Relaxed surfaces of ThVN2 (Pnma)

Miller indices refer to the conventional cell with roughly a = 5.7 Å, b = 3.3 Å, c = 10.9 Å. A slab's termination, or an adsorbate's site, needn't be the most stable one. Unless it was free, the lattice is the bulk crystal's, which may come from another functional.

A (103) slab (24 N, 12 Th and 12 V atoms), relaxed in RPBE:
48
Lattice="3.3443 0 0 0 20.4405 0 0 0 25.3128" pbc="T T F"
N 0.836 19.782 8.027
N 2.508 17.087 8.836
V 0.836 18.199 8.77
Th 2.508 4.15 9.226
N 2.508 6.609 9.191
V 2.508 8.465 9.21
N 0.836 2.37 9.281
Th 2.508 0.493 9.387
Th 0.836 15.195 9.667
N 2.508 13.327 9.786
Th 0.836 11.584 10.047
N 0.836 9.011 10.097
V 0.836 6.855 10.323
N 0.836 19.044 10.526
N 0.836 4.692 10.817
V 2.508 17.838 10.827
N 2.508 15.703 11.379
V 0.836 2.634 11.617
N 2.508 1.372 11.789
N 2.508 11.494 11.949
V 2.508 13.526 12.084
Th 2.508 9.045 12.177
N 0.836 7.14 12.36
Th 0.836 20.052 12.647
Th 2.508 5.276 12.666
N 2.508 18.187 12.953
Th 0.836 16.283 13.136
V 0.836 11.801 13.229
N 0.836 13.834 13.364
N 0.836 3.514 13.524
V 2.508 2.253 13.695
N 0.836 9.624 13.934
N 2.508 0.195 14.496
V 0.836 7.489 14.485
N 2.508 6.283 14.787
V 2.508 18.473 14.99
N 2.508 16.316 15.216
Th 2.508 13.743 15.266
N 0.836 12 15.527
Th 2.508 10.132 15.646
Th 0.836 4.394 15.926
N 2.508 2.517 16.032
Th 0.836 0.737 16.086
V 0.836 16.862 16.103
N 0.836 18.718 16.122
V 2.508 7.128 16.543
N 0.836 8.24 16.477
N 2.508 5.545 17.286

A (103) slab with C added as an adsorbate (1 C, 48 N, 24 Th and 24 V atoms), relaxed in RPBE with the first 64 atoms held:
97
Lattice="6.6887 0 0 0 20.4405 0 0 0 25.3128" pbc="T T F"
N 0.836 19.782 6.777
N 4.18 19.782 6.777
V 0.836 18.199 7.52
V 4.18 18.199 7.52
N 2.508 17.087 7.586
N 5.853 17.087 7.586
N 2.508 6.609 7.941
N 5.853 6.609 7.941
N 0.836 2.37 8.031
N 4.18 2.37 8.031
Th 2.508 4.15 7.976
Th 5.853 4.15 7.976
V 2.508 8.465 7.96
V 5.853 8.465 7.96
Th 2.508 0.493 8.137
Th 5.853 0.493 8.137
Th 0.836 15.195 8.417
Th 4.18 15.195 8.417
N 2.508 13.327 8.536
N 5.853 13.327 8.536
N 0.836 9.011 8.847
N 4.18 9.011 8.847
Th 0.836 11.584 8.797
Th 4.18 11.584 8.797
V 0.836 6.855 9.073
V 4.18 6.855 9.073
N 0.836 19.044 9.276
N 4.18 19.044 9.276
N 0.836 4.692 9.567
N 4.18 4.692 9.567
V 2.508 17.838 9.577
V 5.853 17.838 9.577
N 2.508 15.703 10.129
N 5.853 15.703 10.129
V 0.836 2.634 10.367
V 4.18 2.634 10.367
N 2.508 1.372 10.539
N 5.853 1.372 10.539
N 2.508 11.494 10.699
N 5.853 11.494 10.699
V 2.508 13.526 10.834
V 5.853 13.526 10.834
Th 2.508 9.045 10.927
Th 5.853 9.045 10.927
N 0.836 7.14 11.11
N 4.18 7.14 11.11
Th 2.508 5.276 11.416
Th 5.853 5.276 11.416
Th 0.836 20.052 11.397
Th 4.18 20.052 11.397
N 2.508 18.187 11.703
N 5.853 18.187 11.703
Th 0.836 16.283 11.886
Th 4.18 16.283 11.886
V 0.836 11.801 11.979
V 4.18 11.801 11.979
N 0.836 13.834 12.114
N 4.18 13.834 12.114
N 0.836 3.514 12.274
N 4.18 3.514 12.274
V 2.508 2.253 12.445
V 5.853 2.253 12.445
N 0.836 9.624 12.684
N 4.18 9.624 12.684
N 5.852 0.18 13.244
V 0.835 7.49 13.235
V 4.182 7.491 13.235
N 2.508 0.172 13.253
N 2.508 6.287 13.534
N 5.853 6.286 13.535
N 2.509 16.343 13.628
V 2.508 18.423 13.714
V 5.852 18.341 13.804
Th 5.852 13.8 14.027
Th 2.508 13.787 14.073
N 5.852 16.295 14.068
N 0.833 11.997 14.284
N 4.184 11.997 14.284
Th 2.508 10.14 14.396
Th 5.852 10.146 14.397
Th 0.836 4.372 14.673
Th 4.18 4.373 14.674
Th 0.83 0.699 14.828
Th 4.186 0.699 14.829
N 2.508 2.486 14.77
N 5.852 2.494 14.775
N 0.84 18.637 14.814
N 4.176 18.637 14.814
V 1.131 16.691 14.994
V 3.885 16.691 14.994
N 0.837 8.227 15.226
N 4.18 8.229 15.226
V 2.509 7.119 15.294
V 5.852 7.121 15.294
N 2.51 5.528 16.025
N 5.851 5.53 16.025
C 2.508 15.872 16.041

A (103) slab with C added as an adsorbate (1 C, 48 N, 24 Th and 24 V atoms), relaxed in RPBE with the first 64 atoms held:
97
Lattice="6.6887 0 0 0 20.4405 0 0 0 25.3128" pbc="T T F"
N 0.836 19.782 6.777
N 4.18 19.782 6.777
V 0.836 18.199 7.52
V 4.18 18.199 7.52
N 2.508 17.087 7.586
N 5.853 17.087 7.586
N 2.508 6.609 7.941
N 5.853 6.609 7.941
N 0.836 2.37 8.031
N 4.18 2.37 8.031
Th 2.508 4.15 7.976
Th 5.853 4.15 7.976
V 2.508 8.465 7.96
V 5.853 8.465 7.96
Th 2.508 0.493 8.137
Th 5.853 0.493 8.137
Th 0.836 15.195 8.417
Th 4.18 15.195 8.417
N 2.508 13.327 8.536
N 5.853 13.327 8.536
N 0.836 9.011 8.847
N 4.18 9.011 8.847
Th 0.836 11.584 8.797
Th 4.18 11.584 8.797
V 0.836 6.855 9.073
V 4.18 6.855 9.073
N 0.836 19.044 9.276
N 4.18 19.044 9.276
N 0.836 4.692 9.567
N 4.18 4.692 9.567
V 2.508 17.838 9.577
V 5.853 17.838 9.577
N 2.508 15.703 10.129
N 5.853 15.703 10.129
V 0.836 2.634 10.367
V 4.18 2.634 10.367
N 2.508 1.372 10.539
N 5.853 1.372 10.539
N 2.508 11.494 10.699
N 5.853 11.494 10.699
V 2.508 13.526 10.834
V 5.853 13.526 10.834
Th 2.508 9.045 10.927
Th 5.853 9.045 10.927
N 0.836 7.14 11.11
N 4.18 7.14 11.11
Th 2.508 5.276 11.416
Th 5.853 5.276 11.416
Th 0.836 20.052 11.397
Th 4.18 20.052 11.397
N 2.508 18.187 11.703
N 5.853 18.187 11.703
Th 0.836 16.283 11.886
Th 4.18 16.283 11.886
V 0.836 11.801 11.979
V 4.18 11.801 11.979
N 0.836 13.834 12.114
N 4.18 13.834 12.114
N 0.836 3.514 12.274
N 4.18 3.514 12.274
V 2.508 2.253 12.445
V 5.853 2.253 12.445
N 0.836 9.624 12.684
N 4.18 9.624 12.684
V 0.836 7.499 13.232
V 4.18 7.497 13.233
N 2.504 0.194 13.251
N 5.857 0.194 13.251
N 2.508 6.287 13.535
N 5.853 6.287 13.535
V 2.494 18.466 13.75
V 5.867 18.466 13.75
N 2.49 16.353 13.864
N 5.871 16.353 13.863
Th 2.474 13.805 14.138
Th 5.887 13.805 14.138
N 0.836 11.942 14.165
N 4.181 11.961 14.289
Th 2.51 10.145 14.392
Th 5.851 10.145 14.392
Th 0.836 4.39 14.675
Th 4.18 4.382 14.672
Th 0.836 0.735 14.838
Th 4.18 0.713 14.838
N 2.508 2.515 14.782
N 5.853 2.515 14.782
V 4.18 16.878 14.829
N 0.836 18.678 14.798
V 0.836 16.565 14.936
N 4.18 18.718 14.899
N 0.836 8.228 15.228
N 4.18 8.228 15.228
V 2.509 7.126 15.293
V 5.852 7.126 15.293
C 0.836 14.874 15.634
N 2.508 5.541 16.031
N 5.853 5.541 16.031
